Relaxed structures: amorphous SiO2/HfO2 with an oxide layer of 75% Ti and 25% Po

Each slab has the added oxide between SiO2 below and HfO2 above. Learned potentials melted, quenched and relaxed it. DFT then relaxed only its middle, for up to 12 steps.

A slab (Hf24O112Po2Si24Ti6), relaxed in r2SCAN:
168
Lattice="10.5 0 0 0 10.5 0 0 0 29" pbc="T T F"
O 0.84 8.941 5.107
O 9.098 7.178 5.349
O 5.346 7.885 5.426
O 3.725 9.862 5.37
O 8.989 4.465 5.612
O 6.382 10.398 5.561
O 1.665 0.791 5.674
O 8.192 1.866 5.767
O 2.261 3.598 5.838
O 4.191 5.452 5.803
O 6.791 5.821 5.827
Si 2.143 9.735 5.811
Si 9.937 8.491 5.886
Si 5.168 9.394 5.994
O 8.937 9.77 5.976
Si 8.383 5.905 6.096
Si 5.375 6.476 6.225
Si 7.77 0.373 6.275
Si 1.586 2.216 6.436
Si 9.028 3.075 6.463
O 0.037 2.566 6.642
Si 2.922 4.879 6.63
O 1.899 6.135 6.869
O 2.336 8.826 7.172
O 10.449 7.977 7.341
Si 1.474 7.513 7.649
O 5.347 9.317 7.622
O 8.534 5.994 7.721
O 2.355 1.893 7.822
O 5.153 6.781 7.822
O 7.542 0.557 7.87
O 8.458 3.424 7.962
O 3.437 4.273 8.061
Si 5.214 8.133 8.737
Si 8.52 4.809 8.832
Si 2.932 2.97 8.876
O 1.312 7.184 9.243
Si 8.086 1.014 9.346
O 9.583 1.675 9.468
O 1.452 3.22 9.612
O 9.922 5.252 9.578
O 9.257 7.872 9.619
O 6.618 8.124 9.558
O 4.05 8.217 9.835
O 6.92 2.008 9.879
O 7.5 4.585 10.05
Si 10.39 6.752 9.96
O 3.932 2.573 10.058
Si 0.393 2.204 10.332
Si 7.968 8.563 10.315
O 8.15 10.168 10.259
O 1.183 0.858 10.772
Si 7.05 3.255 10.915
Si 4.059 8.489 11.451
O 10.39 3.043 11.622
Si 4.191 3.105 11.59
O 5.658 3.753 11.555
O 0.07 6.92 11.568
O 4.037 10.112 11.635
Po 1.082 9.475 11.755
O 8.036 8.09 11.868
O 8.022 2.673 12.045
O 2.602 8.082 12.047
O 3.074 4.113 12.178
O 5.314 7.896 12.24
O 4.271 1.877 12.637
Si 9.405 2.964 12.948
Si 3.702 0.438 12.989
Ti 9.547 7.414 13.047
O 2.032 0.277 13.22
O 10.359 9.007 13.368
Ti 6.653 8.255 13.505
O 9.557 1.455 13.758
Ti 2.136 4.071 13.783
O 8.523 4.092 13.835
O 0.407 3.367 13.924
O 7.339 9.91 13.872
O 7.927 7.066 14.068
O 10.284 6.143 14.198
O 4.373 10.333 14.313
Ti 1.034 1.586 14.496
O 2.606 2.524 14.566
Ti 8.183 0.667 14.84
O 2.443 5.299 14.998
O 5.603 8.135 15.008
O 2.947 8.25 15.133
O 7.015 1.98 15.304
Po 8.813 5.358 15.328
Si 4.309 9.061 15.327
O 0.758 1.129 16.114
Hf 2.352 6.777 16.27
O 8.852 0.187 16.404
Si 5.953 2.426 16.427
O 0.464 7.479 16.445
O 5.688 3.998 16.464
O 4.682 1.464 16.567
O 9.837 4.129 16.615
O 4.396 9.397 16.926
O 4.213 6.25 17.082
Hf 10.242 0.565 17.843
O 6.519 2.128 18.007
O 1.399 5.694 18.066
O 6.585 6.211 18.122
Hf 5.04 4.782 18.194
O 6.541 9.442 18.162
O 1.182 9.76 18.152
Hf 5.068 0.434 18.252
Hf 0.304 7.784 18.322
Hf 5.043 7.817 18.299
O 2.675 7.766 18.376
O 0.773 2.433 18.465
Hf 10.455 4.337 18.467
O 9.337 9.122 18.696
O 9.468 6.301 18.885
O 3.407 3.953 19.112
O 3.39 1.146 19.19
O 8.829 1.041 19.306
O 8.779 3.99 19.537
O 4.371 9.322 19.52
O 4.458 6.349 19.633
Hf 7.698 5.908 19.72
Hf 2.538 5.972 19.741
Hf 2.427 9.604 19.725
Hf 7.725 9.623 19.704
Ti 2.156 2.431 19.753
Hf 7.509 2.459 19.755
O 6.315 4.265 20.053
O 6.353 0.733 20.208
O 6.842 7.772 20.207
O 1.231 0.772 20.328
O 1.186 4.27 20.268
O 1.252 7.75 20.286
O 2.388 2.499 21.887
O 7.637 2.51 21.878
O 2.39 6.005 21.885
O 7.64 5.996 21.878
O 2.386 9.501 21.886
O 7.634 9.498 21.877
O 5.11 2.503 22.073
O 10.363 2.503 22.073
O 5.113 6.002 22.071
O 10.365 6.004 22.077
O 5.109 9.503 22.074
O 10.36 9.503 22.072
Hf 0.98 0.753 22.368
Hf 6.226 0.753 22.361
Hf 0.982 4.253 22.369
Hf 6.233 4.252 22.364
Hf 0.982 7.754 22.37
Hf 6.229 7.753 22.36
Hf 3.648 2.501 23.468
Hf 8.895 2.502 23.462
Hf 3.65 6.001 23.466
Hf 8.895 6 23.464
Hf 3.644 9.501 23.469
Hf 8.893 9.501 23.461
O 2.353 0.751 23.84
O 7.603 0.754 23.826
O 2.359 4.254 23.838
O 7.606 4.254 23.839
O 7.604 7.75 23.83
O 2.356 7.754 23.842
O 4.796 0.752 23.893
O 10.043 0.752 23.89
O 4.801 4.252 23.891
O 10.047 4.25 23.892
O 4.799 7.751 23.89
O 10.045 7.754 23.894

A slab (Hf24O112Po2Si24Ti6), relaxed in r2SCAN:
168
Lattice="10.5 0 0 0 10.5 0 0 0 29" pbc="T T F"
O 9.739 0.756 5.232
O 1.187 9.284 5.362
O 8.251 6.157 5.643
O 9.006 8.667 5.56
O 8.738 3.546 5.659
Si 10.173 9.781 5.818
O 2.245 6.961 6.019
O 3.973 8.956 5.961
O 6.047 0.08 6.077
Si 9.345 2.083 6.143
O 5.645 2.652 6.168
O 3.972 4.904 6.168
O 6.487 8.022 6.23
Si 2.411 8.58 6.233
Si 8.047 7.609 6.357
Si 8.325 4.835 6.58
Si 5.438 9.182 6.636
O 3.032 2.526 6.686
O 0.265 2.458 6.809
Si 4.377 3.445 6.8
Si 6.451 1.424 6.88
Si 2.793 5.747 6.947
O 8.058 1.578 7.003
Si 1.647 2.975 7.441
O 1.712 4.614 7.419
O 6.914 4.845 7.427
O 10.213 9.863 7.439
O 9.506 5.06 7.693
O 2.159 9.079 7.769
O 8.411 7.379 7.966
O 3.34 6.514 8.259
O 5.422 9.258 8.279
O 5.941 1.275 8.413
O 4.755 3.789 8.36
O 0.404 7.352 8.362
Si 0.667 8.96 8.383
Si 9.608 6.411 8.591
Si 6.05 4.673 8.808
O 1.731 2.239 8.87
Si 6.016 10.395 9.24
O 5.632 6.159 9.336
Si 4.09 6.558 9.663
O 7.545 10.197 9.714
O 0.802 9.281 9.93
O 6.748 3.963 10.075
O 9.39 6.215 10.176
O 3.904 7.971 10.428
Si 1.639 2.238 10.506
O 3.484 5.421 10.644
O 5.184 10.235 10.595
O 0.65 1.079 11.031
O 7.594 7.967 11.054
O 3.086 1.882 11.157
O 0.992 3.577 11.169
Si 7.844 9.57 11.177
Si 0.391 10.024 11.272
Si 8.538 6.708 11.469
Si 4.496 9.053 11.475
O 9.348 9.851 11.534
Si 6.775 4.189 11.694
O 7.753 5.427 12.017
O 7.294 2.799 12.318
O 1.398 5.925 12.255
O 3.467 9.961 12.311
O 5.379 4.647 12.412
Ti 3.686 5.308 12.424
O 7.095 10.296 12.421
Si 3.408 1.092 12.559
Si 1.153 4.34 12.603
O 5.38 8.219 12.575
O 1.055 9.433 12.626
O 9.373 7.255 12.754
O 4.877 1.549 13.066
O 2.696 3.993 13.133
Ti 6.647 1.358 13.218
O 3.362 6.94 13.479
O 2.294 1.285 13.685
O 0.069 4.178 13.762
Po 1.343 7.471 13.758
O 9.961 1.657 14.102
Hf 0.779 0.25 14.438
Ti 8.73 7.913 14.404
Po 4.978 8.008 14.596
O 9.856 9.225 14.641
O 6.976 8.117 14.806
O 7.955 3.798 14.878
O 6.848 1.16 15.005
O 2.235 9.069 14.98
Ti 9.624 3.171 15.062
O 5.113 6 15.282
O 1.698 6.052 15.549
O 9.35 6.587 15.455
Hf 6.545 4.452 16.112
O 1.018 0.409 16.456
O 9.162 1.671 16.477
Hf 3.451 5.559 16.629
Ti 0.146 6.067 16.583
Ti 7.455 1.04 16.706
O 10.322 4.185 16.665
O 4.755 3.976 16.864
O 3.546 7.634 17.004
Hf 2.104 9.217 17.024
O 0.583 7.955 17.142
O 8.488 9.809 17.194
O 7.395 5.626 17.337
O 5.947 10.378 17.34
O 7.059 2.878 17.394
O 2.362 4.012 17.483
Hf 10.013 0.503 18.025
O 3.654 9.714 18.411
Si 4.921 0.227 18.55
O 0.364 5.949 18.473
O 4.094 5.771 18.557
O 4.477 1.744 18.746
Hf 0.651 4.001 18.688
O 1.073 9.844 18.741
O 7.815 0.946 18.854
O 9.982 2.322 18.909
Hf 4.056 3.701 18.921
Hf 7.539 9.257 18.911
O 8.756 7.465 19.024
O 6.14 7.584 19.083
Hf 4.037 7.695 19.121
Hf 7.417 6.044 19.216
Hf 7.857 2.857 19.265
Hf 0.285 7.995 19.259
O 2.189 7.54 19.608
O 6.069 4.311 19.659
O 8.978 4.568 19.671
O 9.364 9.73 19.738
O 5.763 10.048 19.785
O 2.296 4.155 19.852
O 0.51 3.185 21.374
O 4.035 3.186 21.377
O 7.523 3.183 21.38
O 0.525 8.436 21.372
O 4.045 8.437 21.37
O 7.535 8.434 21.375
O 0.526 0.463 21.565
O 4.03 0.465 21.563
O 7.529 0.465 21.572
O 0.527 5.711 21.572
O 4.033 5.712 21.573
O 7.529 5.714 21.578
Hf 2.279 9.854 21.85
Hf 2.277 4.605 21.857
Hf 5.78 4.599 21.866
Hf 9.274 4.599 21.863
Hf 5.781 9.85 21.853
Hf 9.276 9.849 21.856
Hf 0.522 1.937 22.957
Hf 4.027 1.935 22.958
Hf 7.525 1.936 22.965
Hf 0.531 7.188 22.958
Hf 4.035 7.19 22.957
Hf 7.533 7.19 22.964
O 2.269 3.235 23.324
O 5.774 3.233 23.342
O 9.268 3.233 23.341
O 2.286 8.488 23.321
O 5.785 8.486 23.333
O 9.281 8.485 23.335
O 2.276 0.795 23.375
O 5.772 0.79 23.381
O 9.277 0.79 23.383
O 2.281 6.048 23.381
O 5.78 6.045 23.389
O 9.284 6.043 23.387

A slab (Hf24O112Po2Si24Ti6), relaxed in r2SCAN:
168
Lattice="10.5 0 0 0 10.5 0 0 0 29" pbc="T T F"
O 8.508 2.124 5.346
O 0.157 7.94 5.314
O 2.84 7.321 5.397
O 8 7.351 5.357
O 0.565 1.267 5.501
O 2.162 9.77 5.511
O 5.884 2.443 5.586
O 5.411 6.386 5.561
O 3.276 1.653 5.717
O 7.429 4.682 5.715
O 9.048 9.944 5.712
Si 1.643 8.293 5.894
Si 9.534 1 5.979
Si 7.337 3.072 6.02
Si 6.974 6.236 6.033
Si 9.2 8.319 5.963
Si 1.981 0.748 6.126
Si 3.934 6.487 6.256
Si 4.66 1.943 6.536
O 3.195 5.057 6.481
O 4.979 0.571 7.351
O 1.437 8.235 7.491
O 9.583 1.3 7.583
O 7.467 2.858 7.628
O 4.41 3.12 7.625
O 7.012 6.582 7.634
O 9.196 7.953 7.566
O 4.149 7.168 7.697
O 1.915 0.639 7.772
Si 3.121 4.091 7.769
O 1.792 3.168 7.901
O 7.395 0.229 8.198
Si 8.22 1.629 8.386
Si 2.454 7.306 8.42
O 1.377 6.008 8.522
Si 5.835 0.018 8.604
Si 8.152 7.243 8.595
Si 1.863 1.843 8.863
O 5.311 9.078 9.057
O 3.552 4.841 9.181
O 9.139 6.108 9.219
Si 0.154 5.689 9.579
O 0.579 1.625 9.828
O 8.568 2.196 9.836
O 7.496 8.03 9.804
O 5.835 1.101 9.915
O 3.083 1.827 9.907
O 0.015 4.116 9.857
O 2.606 7.826 9.944
O 5.394 6.475 10.134
Si 5.902 8.018 10.152
O 5.797 3.795 10.277
Si 4.703 5.005 10.319
Si 10.013 2.683 10.394
O 0.571 6.452 10.949
Si 5.84 2.313 11.019
Si 1.746 7.494 11.318
Si 3.058 1.698 11.545
O 5.756 8.646 11.611
O 4.052 4.909 11.797
O 1.083 8.824 11.945
O 2.879 0.166 12.028
O 4.534 2.151 11.962
O 9.748 2.778 11.98
O 7.045 2.413 12.139
O 1.843 2.55 12.173
O 2.701 6.94 12.464
Po 7.981 4.118 12.808
Si 1.857 9.839 12.947
Si 3.744 5.87 13.079
Ti 6.257 7.967 13.223
O 7.932 7.236 13.353
O 0.673 0.399 13.497
Ti 0.549 2.462 13.505
O 5.124 6.612 13.488
O 9.566 3.926 14.104
O 2.511 9.141 14.224
O 6.798 4.342 14.428
O 3.179 5.159 14.388
O 6.133 9.269 14.444
O 9.134 9.641 14.71
O 1.716 2.774 14.755
Ti 8.762 7.854 14.919
Si 10.357 0.129 14.978
O 9.917 1.667 15.164
O 10.194 6.997 15.47
O 4.543 3.02 15.878
Hf 2.707 4.034 15.955
O 0.902 10.08 16.026
O 4.168 10.483 15.98
Ti 6.166 3.795 16.125
Ti 2.614 9.298 16.107
Hf 9.532 3.514 16.171
O 7.435 7.729 16.154
O 4.172 8.024 16.25
Ti 5.686 9.149 16.2
O 7.619 2.674 16.272
O 0.733 4.561 16.313
O 6.314 0.071 17.315
O 6.15 5.212 17.349
Hf 0.524 6.409 17.276
O 9.014 5.18 17.385
O 1.978 7.881 17.37
Hf 4.262 1.354 17.528
O 2.698 5.457 17.515
O 2.742 2.782 17.75
O 2.703 10.36 17.825
O 5.864 2.713 18.021
O 9.451 2.656 18.014
O 5.834 7.999 18.002
Hf 7.605 6.741 18.063
O 9.458 7.666 18.072
Hf 7.643 1.678 18.221
Hf 3.843 7.167 18.171
O 10.346 0.222 18.681
O 0.597 5.44 19.121
O 4.675 0.545 19.296
Hf 2.455 4.14 19.318
O 7.766 0.061 19.391
Hf 9.487 4.199 19.39
Hf 5.828 4.272 19.428
O 4.287 5.58 19.393
Hf 9.344 9.17 19.428
Hf 5.89 9.518 19.439
Po 1.672 0.01 19.538
O 7.643 5.377 19.569
O 4.131 8.309 19.827
O 7.658 2.875 19.866
O 0.771 3.039 19.94
O 7.594 8.077 19.855
O 0.784 8.614 19.915
O 4.136 3.126 19.973
O 5.929 4.209 21.549
O 9.431 4.203 21.546
O 5.93 9.458 21.547
O 9.427 9.454 21.547
O 2.432 4.202 21.551
O 2.433 9.451 21.55
O 2.43 1.673 21.743
O 5.929 1.681 21.741
O 9.431 1.676 21.743
O 2.43 6.923 21.744
O 5.93 6.931 21.748
O 9.43 6.926 21.738
Hf 0.681 2.79 22.032
Hf 4.179 2.794 22.032
Hf 7.681 2.795 22.03
Hf 0.681 8.04 22.03
Hf 4.179 8.043 22.034
Hf 7.681 8.045 22.03
Hf 2.429 0.204 23.134
Hf 5.929 0.208 23.131
Hf 9.429 0.205 23.133
Hf 2.429 5.454 23.136
Hf 5.929 5.457 23.136
Hf 9.43 5.456 23.13
O 0.68 4.16 23.504
O 4.181 4.162 23.507
O 7.68 4.162 23.504
O 0.678 9.41 23.501
O 4.181 9.412 23.508
O 7.68 9.412 23.506
O 0.68 1.352 23.562
O 4.179 1.353 23.558
O 7.679 1.355 23.556
O 0.677 6.603 23.559
O 4.178 6.603 23.562
O 7.683 6.605 23.558

A slab (Hf24O112Po2Si24Ti6), relaxed in r2SCAN:
168
Lattice="10.5 0 0 0 10.5 0 0 0 29" pbc="T T F"
O 2.934 7.616 5.022
O 2.021 5.082 5.176
O 2.283 10.496 5.39
O 10.009 3.853 5.541
O 4.697 5.555 5.58
Si 3.159 6.142 5.706
O 1.854 2.555 5.796
O 7.084 4.106 5.797
Si 2.674 8.983 5.904
Si 1.091 3.98 5.974
O 6.705 0.15 6.155
Si 2.622 1.268 6.374
O 4.266 1.364 6.362
Si 8.585 3.684 6.388
O 9.384 10.019 6.351
Si 6.032 5.204 6.47
O 4.204 9.258 6.482
O 8.49 2.088 6.731
O 6.965 6.523 6.724
O 1.292 8.655 6.736
Si 5.177 0.056 6.761
Si 8.154 0.487 6.882
O 9.471 7.399 6.954
Si 10.236 8.835 7.147
O 2.877 6.383 7.293
O 1.141 4.42 7.54
O 8.774 4.814 7.568
Si 8.352 6.4 7.586
O 2.164 1.002 7.934
O 5.543 4.683 7.944
O 5.476 10.496 8.324
Si 2.068 5.465 8.357
O 8.065 0.122 8.46
O 10.206 9.215 8.727
O 3.264 4.853 9.235
O 8.176 6.726 9.152
Si 4.874 5 9.366
O 1.052 6.143 9.403
Si 6.685 10.394 9.379
Si 2.178 0.942 9.54
O 0.573 0.997 9.83
O 5.388 6.466 9.804
O 6.326 8.987 10.113
Si 10.24 10.115 10.092
O 3.043 2.145 10.162
O 2.757 10.034 10.172
O 6.738 1.131 10.446
O 5.175 3.813 10.43
Si 8.565 6.485 10.706
Si 5.967 7.583 10.834
O 8.815 10.319 10.82
Si 0.908 6.569 10.967
O 9.937 7.261 11.045
Si 3.953 3.027 11.175
O 8.72 4.971 11.204
O 2.147 7.582 11.25
O 9.131 2.376 11.325
Si 8.075 1.149 11.391
Si 2.099 9.195 11.415
O 0.53 9.508 11.364
O 7.355 7.133 11.548
O 3.023 4.118 11.924
O 4.9 7.624 12.026
O 0.809 5.381 12.079
Ti 9.591 3.811 12.321
O 4.557 2.107 12.352
O 2.603 9.702 12.841
O 7.681 0.966 12.93
Ti 2.198 4.771 13.383
O 0.568 3.478 13.596
O 3.21 6.299 13.624
Si 4.593 7.174 13.557
O 8.551 3.475 13.791
Si 4.4 2.2 13.961
O 4.478 8.639 14.255
Si 3.347 9.768 14.27
O 3.274 3.334 14.369
O 5.758 6.392 14.361
O 3.928 0.748 14.46
Po 8.99 8.4 14.51
Ti 7.41 1.632 14.588
O 5.842 2.555 14.615
O 10.328 6.947 14.86
O 10.072 10.014 14.929
O 6.848 10.476 15.118
Po 10.035 3.455 15.461
O 1.569 5.081 15.521
O 2.407 9.45 15.549
O 8.832 1.827 15.864
O 1.105 2.106 16.022
O 7.951 8.093 16.228
Ti 2.615 3.441 16.267
Hf 5.899 6.075 16.335
Ti 0.917 6.731 16.462
Hf 0.888 10.374 16.465
O 4.253 4.917 16.564
Ti 6.334 9.579 16.596
O 5.239 8.051 16.653
O 3.761 2.276 16.842
O 7.544 5.044 16.814
O 0.187 8.47 16.94
O 4.857 10.455 17.269
O 6.849 2.219 17.608
O 7.705 10.118 17.735
O 10.433 6.054 17.764
O 2.417 7.004 17.823
O 2.053 3.902 18.004
O 10.13 0.183 18.12
O 9.746 3.301 18.137
Hf 3.735 8.78 18.114
Hf 5.086 1.807 18.227
O 2.156 10.091 18.204
Hf 8.561 1.542 18.342
Hf 8.998 8.659 18.307
O 5.342 6.407 18.398
Hf 8.676 5.039 18.456
Hf 3.875 5.086 18.555
O 8.009 6.957 18.684
O 5.016 3.649 19.175
O 5.396 9.085 19.254
O 0.15 8.519 19.607
Hf 0.944 3.408 19.694
Hf 1.246 6.855 19.711
Hf 0.867 0.079 19.879
Hf 6.341 7.375 19.884
O 7.713 1.064 20.014
O 2.201 1.716 20.005
O 2.501 5.152 20.036
O 3.026 8.148 20.024
O 7.748 4.413 20.123
O 10.325 5.177 20.145
O 4.928 1.314 20.172
O 10.184 1.768 20.166
O 7.832 8.941 20.185
Hf 6.182 10.376 20.916
O 5.134 5.706 20.978
Hf 6.083 3.624 21.124
O 7.57 6.799 21.425
O 5.531 8.366 21.591
O 2.004 10.175 21.589
O 1.639 3.53 21.715
O 1.858 6.79 21.729
O 10.015 10.15 21.713
Hf 3.216 1.538 21.851
Hf 8.821 1.395 22.004
O 4.264 3.357 22.004
Hf 3.158 5.151 22.029
Hf 8.854 5.218 21.969
O 9.901 7.008 21.967
Hf 3.447 8.575 22.038
O 6.942 2.188 22.081
O 9.51 3.314 22.208
O 4.442 10.499 22.276
Hf 8.517 8.518 22.374
O 7.514 10.311 22.372
O 6.945 4.731 22.749
Hf 6.072 6.595 22.828
O 4.076 6.741 23.089
Hf 0.822 10.248 23.302
Hf 0.647 3.363 23.409
Hf 0.761 6.901 23.428
O 2.035 1.58 23.514
O 10.03 1.398 23.696
O 2.027 5.005 23.737
O 10.051 5.189 23.749
O 2.116 8.626 23.668
O 7.347 7.721 23.779
O 10.088 8.658 23.853

A slab (Hf24O112Po2Si24Ti6), relaxed in r2SCAN:
168
Lattice="10.5 0 0 0 10.5 0 0 0 29" pbc="T T F"
O 0.076 7.246 5.135
O 2.615 6.814 5.311
O 3.907 4.44 5.716
O 7.717 6.801 5.664
O 5.443 2.107 5.802
O 1.752 9.341 5.777
O 6.523 4.466 5.853
Si 1.427 7.761 5.887
O 3.986 0.092 5.961
O 5.176 6.732 5.953
Si 3.738 6.014 6.144
Si 9.23 7.217 6.064
O 6.92 10.473 6.147
O 9.103 8.836 6.25
Si 5.208 3.607 6.279
Si 6.545 5.991 6.42
Si 5.449 0.635 6.481
Si 2.524 10.424 6.709
O 1.488 1.186 6.935
Si 8.323 10.082 6.918
O 9.348 0.839 7.12
O 10.342 3.313 7.149
O 9.539 5.99 7.108
O 1.266 7.563 7.503
Si 0.108 1.765 7.629
O 3.376 6.123 7.729
O 5.057 3.62 7.895
Si 10.142 4.735 7.929
O 5.37 0.556 8.1
O 6.45 5.825 8.071
O 2.964 9.984 8.227
O 7.96 9.428 8.344
O 1.083 5.178 8.54
Si 2.001 6.512 8.5
Si 5.653 4.68 8.958
Si 4.172 0.146 9.106
O 9.09 4.463 9.067
O 0.275 1.796 9.238
O 9.813 8.397 9.835
Si 8.522 9.399 9.843
O 3.67 1.434 9.922
O 6.778 4.006 9.964
O 4.49 5.088 10.024
O 1.817 7.23 9.953
O 4.72 9.534 10.187
O 9.062 0.279 10.412
Si 8.332 4.089 10.405
Si 9.983 1.553 10.637
Si 0.655 8.082 10.729
O 7.226 9.157 10.782
O 8.945 2.725 10.996
O 1.387 9.405 11.311
Si 5.849 9.802 11.34
Si 4.132 1.654 11.472
O 8.733 5.199 11.49
O 5.6 0.895 11.672
O 4.23 3.208 11.745
Si 4.386 4.929 11.666
O 4.798 6.766 11.823
O 0.508 1.296 11.859
O 10.48 7.251 11.951
Si 1.547 0.15 12.356
O 3.037 0.811 12.375
Si 9.194 6.382 12.452
O 5.847 4.874 12.556
O 3.079 5.132 12.701
O 7.823 7.185 12.748
O 5.801 9.121 12.847
Ti 5.969 6.979 13.066
O 9.885 5.754 13.816
O 1.195 10.042 13.83
O 7.104 2.925 13.956
Si 6.047 4.133 13.995
O 1.48 3.158 14.273
Ti 2.742 4.342 14.313
O 4.559 3.697 14.527
O 4.871 7.611 14.597
O 6.704 5.476 14.687
Hf 6.002 9.691 14.825
O 7.628 0.272 15.213
O 5.006 0.918 15.16
O 9.874 2.037 15.284
Po 0.227 6.773 15.338
O 7.382 8.162 15.421
Si 1.467 9.956 15.446
O 1.968 5.688 15.501
Po 7.887 2.198 15.731
O 2.503 8.707 15.726
O 2.062 0.894 15.91
Ti 0.969 2.442 16.025
Ti 7.3 6.571 16.095
Ti 4.415 2.255 16.224
Ti 4.063 7.766 16.221
O 0.076 9.546 16.243
O 9.213 5.844 16.291
O 2.858 3.388 16.403
O 5.847 3.275 16.658
O 5.109 9.214 16.714
O 5.654 6.372 16.913
O 0.493 3.903 17.23
O 3.365 6.787 17.666
O 0.273 1.319 17.781
Hf 2.338 4.886 17.817
O 7.703 1.039 17.899
O 4.523 1.353 17.936
Hf 9.517 10.223 17.89
O 7.953 3.726 17.995
O 0.724 6.306 17.996
O 7.759 6.217 18.093
Hf 6.122 4.703 18.246
Hf 9.547 4.995 18.332
O 7.758 9.066 18.27
Hf 6.037 10.261 18.369
O 4.189 4.324 18.518
O 10.199 8.909 19.109
O 2.148 3.419 19.274
O 5.663 8.598 19.477
Hf 0.742 2.033 19.59
Hf 7.88 2.297 19.569
Hf 4.046 2.47 19.593
Hf 4.038 7.337 19.57
Hf 0.932 7.519 19.632
Hf 7.529 7.519 19.576
O 2.586 8.608 19.614
O 6.069 3.276 19.735
O 9.682 3.455 19.728
O 9.418 0.841 19.99
O 2.481 6.009 20.034
O 5.978 6.113 19.959
O 9.443 6.298 20
O 6.092 0.772 20.055
O 2.515 1.07 20.079
O 0.732 2.033 21.694
O 4.223 2.033 21.694
O 7.729 2.028 21.692
O 0.735 7.28 21.675
O 4.218 7.281 21.676
O 7.729 7.274 21.673
O 7.73 4.746 21.878
O 0.73 4.751 21.887
O 4.23 4.752 21.887
O 0.733 10.005 21.877
O 4.229 10.005 21.877
O 7.73 10.001 21.87
Hf 2.48 0.624 22.174
Hf 5.981 0.618 22.169
Hf 9.482 0.618 22.17
Hf 2.48 5.868 22.166
Hf 5.981 5.862 22.161
Hf 9.48 5.862 22.161
Hf 0.73 3.281 23.281
Hf 4.23 3.282 23.281
Hf 7.73 3.279 23.277
Hf 0.732 8.528 23.262
Hf 4.229 8.53 23.262
Hf 7.731 8.527 23.257
O 5.98 1.983 23.647
O 9.48 1.981 23.649
O 2.479 7.236 23.64
O 5.979 7.234 23.627
O 9.482 7.231 23.629
O 2.479 1.986 23.657
O 2.48 4.43 23.7
O 5.983 4.428 23.699
O 9.477 4.426 23.699
O 2.481 9.678 23.694
O 5.982 9.674 23.689
O 9.479 9.671 23.687
